Relaxed point defects in TiAl2 (Cmmm)

Each is one defect in a periodic cell, named by the atoms that it adds and removes. Nearby atoms may have rearranged, and its site needn't be the most stable one. Unless it was free, the lattice is the bulk crystal's, which may come from another functional.

One Ti vacancy (Al36Ti17), relaxed in r2SCAN:
53
Lattice="6.0379 5.8669 -3.9923 -6.0379 5.8669 3.9923 6.0379 1.9556 7.9847" pbc="T T T"
Al 3.965 5.865 -2.008
Ti 1.891 1.994 0.017
Al -0.012 3.93 0.01
Ti 4.144 3.931 0.001
Ti 1.901 5.864 -0.002
Al 6.048 5.865 -0.011
Al -0.014 7.802 0.01
Ti 4.147 7.798 0.002
Ti 1.892 9.739 0.013
Al -0.008 1.969 1.998
Al -2.069 3.915 2.012
Al 2.077 3.924 2.004
Al -0.046 5.866 2.024
Al 3.955 5.866 2.005
Al 8.119 5.866 1.996
Al -2.073 7.818 2.007
Al 2.079 7.808 2.005
Al 6.03 7.828 1.989
Al -0.009 9.763 1.996
Al 3.965 9.779 1.991
Al 2.091 11.732 1.982
Ti 1.903 1.95 3.968
Ti 4.142 3.922 4.007
Al -0.083 3.958 3.997
Al -5.995 5.867 3.994
Ti 1.861 5.864 3.995
Al 6.046 5.866 3.992
Al -0.082 7.775 3.997
Ti 4.143 7.808 4.01
Ti 7.924 7.833 3.982
Ti 1.903 9.784 3.974
Al 6.035 9.785 3.987
Ti 4.139 11.736 4.014
Al 3.956 1.964 5.985
Al 2.067 3.919 5.986
Al 6.048 3.917 5.994
Al -0.045 5.867 5.976
Al 3.949 5.863 5.994
Al 8.132 5.869 5.984
Al -2.071 7.819 5.985
Al 2.065 7.813 5.985
Al 6.043 7.823 5.986
Al -0.004 9.768 5.985
Al 3.951 9.773 5.988
Al 8.133 9.772 5.992
Al 6.049 11.725 5.998
Ti 4.158 3.897 7.971
Ti 1.918 5.87 8.019
Al 0 7.816 7.991
Ti 4.137 7.819 7.974
Ti 1.899 9.762 7.993
Ti 4.155 11.75 7.963
Al 2.089 7.826 10

One Al vacancy (Al35Ti18), relaxed in r2SCAN:
53
Lattice="6.0379 5.8669 -3.9923 -6.0379 5.8669 3.9923 6.0379 1.9556 7.9847" pbc="T T T"
Al 3.955 5.867 -2.02
Ti 1.918 1.977 0.004
Al 0 3.891 0.001
Ti 4.153 3.918 -0.011
Ti 1.888 5.867 0
Al 6.037 5.868 0
Al 0 7.842 -0.001
Ti 4.153 7.817 -0.009
Ti 1.919 9.757 0.004
Al 0 1.896 1.95
Al 0 9.84 1.947
Al -2.077 3.908 1.99
Al 2.081 3.908 1.996
Al 6.038 3.911 1.996
Al 0 5.866 1.993
Al 3.957 5.866 2.002
Al 8.116 5.862 1.995
Al -2.077 7.826 1.991
Al 2.081 7.824 1.995
Al 6.038 7.823 2.001
Al 3.961 9.775 2.001
Al 2.082 11.735 1.974
Ti 1.89 1.949 3.987
Al -0.002 3.904 3.974
Ti 4.151 3.904 4.007
Ti -1.909 5.865 3.988
Ti 1.889 5.867 3.984
Al 6.041 5.86 4.015
Al -0.003 7.829 3.969
Ti 4.149 7.822 4.001
Ti 7.946 7.824 3.997
Ti 1.887 9.785 3.978
Al 6.04 9.786 4.011
Ti 4.148 11.741 3.997
Al 3.956 1.955 6.01
Al 6.038 3.849 6.038
Al 2.076 3.914 5.983
Al 0 5.866 5.983
Al 3.957 5.865 5.989
Al 8.115 5.863 5.994
Al -2.078 7.827 5.99
Al 2.081 7.824 5.983
Al 6.038 7.823 5.992
Al 3.957 9.781 5.989
Al 8.115 9.782 5.994
Al 6.038 11.793 6.035
Ti 4.119 3.932 7.98
Ti 1.885 5.873 7.993
Al 0.001 7.822 7.985
Ti 4.15 7.823 7.985
Ti 1.885 9.771 7.996
Ti 4.12 11.713 7.98
Al 2.083 7.822 10.005
